Relaxed structures: Cmcm InI(001) on Pnma SnS(100)

4 cells of InI(001) on 7 of SnS(100), with [100] along [012]; the film is strained by +3.4% and −3.1% in the plane and +0.3% along its normal. The learned potential PET-MAD placed the film on the substrate, for up to three pairs of terminations. DFT then relaxed up to 6 Å on each side of the interface, with the rest of the substrate held and the rest of the film rigid, and the same atoms of each slab alone.

The interface (40 I, 40 In, 56 S and 56 Sn atoms), relaxed in r2SCAN+rVV10:
192
Lattice="3.9622 8.8518 0 -11.8867 4.4259 0 0 0 57.6" pbc="T T F"
Sn -8.92 3.968 6.783
Sn -4.958 3.968 6.783
Sn -0.995 3.968 6.783
Sn -8.92 8.394 6.783
Sn -4.958 8.394 6.783
Sn -0.995 8.394 6.783
Sn 2.967 8.394 6.783
S -2.977 2.235 7.147
S 0.986 2.235 7.147
S -6.939 6.661 7.147
S -2.977 6.661 7.147
S 0.986 6.661 7.147
S -6.939 11.087 7.147
S -2.977 11.087 7.147
S -8.922 4.435 9.348
S -4.96 4.435 9.348
S -0.997 4.435 9.348
S -8.922 8.861 9.348
S -4.96 8.861 9.348
S -0.997 8.861 9.348
S 2.965 8.861 9.348
Sn -2.982 1.739 9.696
Sn -10.906 6.165 9.696
Sn -6.944 6.165 9.696
Sn -2.982 6.165 9.696
Sn 0.98 6.165 9.696
Sn -6.944 10.591 9.696
Sn -2.982 10.591 9.696
Sn -4.953 2.769 12.394
Sn -0.991 2.769 12.394
Sn -8.915 7.195 12.394
Sn -4.953 7.195 12.394
Sn -0.991 7.195 12.394
Sn 2.972 7.195 12.394
Sn -4.953 11.621 12.394
S -10.896 4.495 12.74
S -6.934 4.495 12.74
S -2.972 4.495 12.74
S 0.991 4.495 12.74
S -6.934 8.921 12.74
S -2.972 8.921 12.74
S 0.991 8.921 12.74
S -4.953 2.282 14.984
S -0.991 2.282 14.984
S -8.915 6.708 14.984
S -4.953 6.708 14.984
S -0.991 6.708 14.984
S 2.972 6.708 14.984
S -4.953 11.134 14.984
Sn -10.896 4.982 15.33
Sn -6.934 4.983 15.33
Sn -2.972 4.983 15.33
Sn 0.991 4.982 15.33
Sn -6.934 9.408 15.33
Sn -2.972 9.408 15.33
Sn 0.991 9.408 15.33
Sn -8.915 3.869 17.976
Sn -4.953 3.869 17.976
Sn -0.991 3.869 17.976
Sn -8.915 8.295 17.976
Sn -4.953 8.295 17.976
Sn -0.991 8.295 17.976
Sn 2.972 8.295 17.976
S -2.972 2.144 18.322
S -10.896 6.569 18.322
S -6.934 6.569 18.322
S -2.972 6.57 18.322
S 0.991 6.57 18.322
S -6.934 10.995 18.322
S -2.972 10.995 18.322
S -8.915 4.356 20.566
S -4.953 4.356 20.566
S -0.991 4.357 20.566
S -8.915 8.782 20.566
S -4.953 8.782 20.566
S -0.991 8.782 20.566
S 2.972 8.782 20.566
Sn -2.972 1.656 20.912
Sn -10.896 6.082 20.912
Sn -6.934 6.082 20.912
Sn -2.972 6.082 20.912
Sn 0.991 6.082 20.912
Sn -6.934 10.508 20.912
Sn -2.972 10.508 20.912
Sn -4.939 7.145 23.525
Sn -4.955 2.692 23.609
Sn -0.996 2.708 23.566
Sn -8.925 7.117 23.634
Sn -0.993 7.13 23.637
Sn 2.986 7.126 23.566
Sn -4.959 11.556 23.615
S -10.893 4.439 23.94
S 0.986 4.418 23.949
S -2.962 8.862 23.945
S -6.941 4.414 23.974
S -2.975 4.435 23.953
S -6.937 8.845 23.983
S 0.987 8.836 24.008
S -1.023 2.224 26.127
S -4.958 6.647 26.057
S -8.894 11.05 26.104
S -4.951 2.217 26.178
S -8.919 6.633 26.221
S -0.975 6.615 26.235
S -4.955 11.06 26.203
Sn 1.031 4.85 26.548
Sn -10.936 4.908 26.539
Sn -6.899 4.895 26.537
Sn -3.004 4.929 26.51
Sn -6.935 9.353 26.521
Sn 0.986 9.363 26.548
Sn -2.977 9.306 26.562
In -0.807 7.732 29.357
In -7.857 7.68 29.499
In -5.808 12.027 29.547
I 0.16 2.102 29.622
In -2.867 3.175 29.583
I -4.846 6.497 29.609
I 2.095 6.498 29.617
I -2.826 10.974 29.622
I -1.411 5.216 31.749
In -5.317 4.101 31.85
In 1.601 4.061 31.849
I -8.346 5.182 31.834
In -3.329 8.46 31.806
In 3.588 8.495 31.843
I -6.351 9.623 31.807
I 0.584 9.606 31.858
I 0.046 2.112 34.204
In -2.994 3.197 34.209
I -4.907 6.537 34.204
I 2.027 6.538 34.204
In -7.947 7.623 34.209
In -1.013 7.623 34.209
I -2.926 10.963 34.204
In -5.966 12.049 34.209
In -5.318 4.139 36.571
In 1.615 4.139 36.571
I -8.355 5.22 36.568
I -1.421 5.22 36.568
In -3.337 8.565 36.571
In 3.596 8.565 36.571
I -6.374 9.646 36.568
I 0.56 9.646 36.568
I 0.046 2.112 38.928
In -2.994 3.197 38.933
I -4.907 6.537 38.928
I 2.027 6.538 38.928
In -7.947 7.623 38.933
In -1.013 7.623 38.933
I -2.926 10.963 38.928
In -5.966 12.049 38.933
In -5.318 4.139 41.295
In 1.615 4.139 41.295
I -8.355 5.22 41.292
I -1.421 5.22 41.292
In -3.337 8.565 41.295
In 3.596 8.565 41.295
I -6.374 9.646 41.292
I 0.56 9.646 41.292
I 0.046 2.112 43.653
In -2.994 3.197 43.657
I -4.907 6.537 43.653
I 2.027 6.538 43.653
In -7.947 7.623 43.657
In -1.013 7.623 43.657
I -2.926 10.963 43.653
In -5.966 12.049 43.657
In -5.318 4.139 46.019
In 1.615 4.139 46.019
I -8.355 5.22 46.016
I -1.421 5.22 46.016
In -3.337 8.565 46.019
In 3.596 8.565 46.019
I -6.374 9.646 46.016
I 0.56 9.646 46.016
I -0.012 2.143 48.416
I -4.965 6.569 48.416
I 1.969 6.569 48.416
I -2.984 10.995 48.416
In -3.043 3.236 48.517
In -7.996 7.662 48.517
In -1.062 7.662 48.517
In -6.015 12.088 48.517
In -5.585 4.194 50.672
In 1.349 4.194 50.672
In -3.604 8.62 50.672
In 3.33 8.62 50.672
I -8.572 5.271 50.785
I -1.638 5.271 50.785
I -6.591 9.697 50.785
I 0.343 9.697 50.785

The strained slab of Cmcm InI(001) alone (40 I and 40 In atoms), relaxed in r2SCAN+rVV10:
80
Lattice="3.9622 8.8518 0 -11.8867 4.4259 0 0 0 34.56" pbc="T T F"
I 0.162 2.042 6.633
I -4.789 6.468 6.633
I 2.143 6.468 6.633
I -2.81 10.896 6.636
In -2.774 3.149 6.775
In -7.727 7.575 6.776
In -0.793 7.575 6.776
In -5.746 12.002 6.774
In -5.335 4.033 8.881
In 1.595 4.026 8.883
In -3.355 8.456 8.883
In 3.575 8.452 8.882
I -8.326 5.165 8.988
I -1.394 5.168 8.987
I -6.345 9.594 8.987
I 0.587 9.595 8.987
I 0.01 2.098 11.373
In -3.03 3.184 11.377
I -4.943 6.524 11.373
I 1.991 6.524 11.373
In -7.983 7.61 11.377
In -1.049 7.61 11.377
I -2.962 10.95 11.373
In -6.002 12.036 11.377
In -5.354 4.126 13.739
In 1.579 4.126 13.739
I -8.391 5.207 13.736
I -1.457 5.207 13.736
In -3.373 8.552 13.739
In 3.561 8.552 13.739
I -6.41 9.632 13.736
I 0.524 9.632 13.736
I 0.01 2.098 16.097
In -3.03 3.184 16.102
I -4.943 6.524 16.097
I 1.991 6.524 16.097
In -7.983 7.61 16.102
In -1.049 7.61 16.102
I -2.962 10.95 16.097
In -6.002 12.036 16.102
In -5.354 4.126 18.463
In 1.579 4.126 18.463
I -8.391 5.207 18.46
I -1.457 5.207 18.46
In -3.373 8.552 18.463
In 3.561 8.552 18.463
I -6.41 9.632 18.46
I 0.524 9.632 18.46
I 0.01 2.098 20.821
In -3.03 3.184 20.825
I -4.943 6.524 20.821
I 1.991 6.524 20.821
In -7.983 7.61 20.825
In -1.049 7.61 20.825
I -2.962 10.95 20.821
In -6.002 12.036 20.825
In -5.354 4.126 23.187
In 1.579 4.126 23.187
I -8.391 5.207 23.184
I -1.457 5.207 23.184
In -3.373 8.552 23.187
In 3.561 8.552 23.187
I -6.41 9.632 23.184
I 0.524 9.632 23.184
I -0.048 2.13 25.584
I -5.001 6.556 25.584
I 1.933 6.556 25.584
I -3.02 10.982 25.584
In -3.079 3.223 25.685
In -8.032 7.648 25.685
In -1.098 7.648 25.685
In -6.051 12.074 25.685
In -5.621 4.181 27.84
In 1.313 4.181 27.84
In -3.64 8.606 27.84
In 3.294 8.606 27.84
I -8.608 5.258 27.954
I -1.674 5.258 27.954
I -6.627 9.684 27.954
I 0.307 9.684 27.954
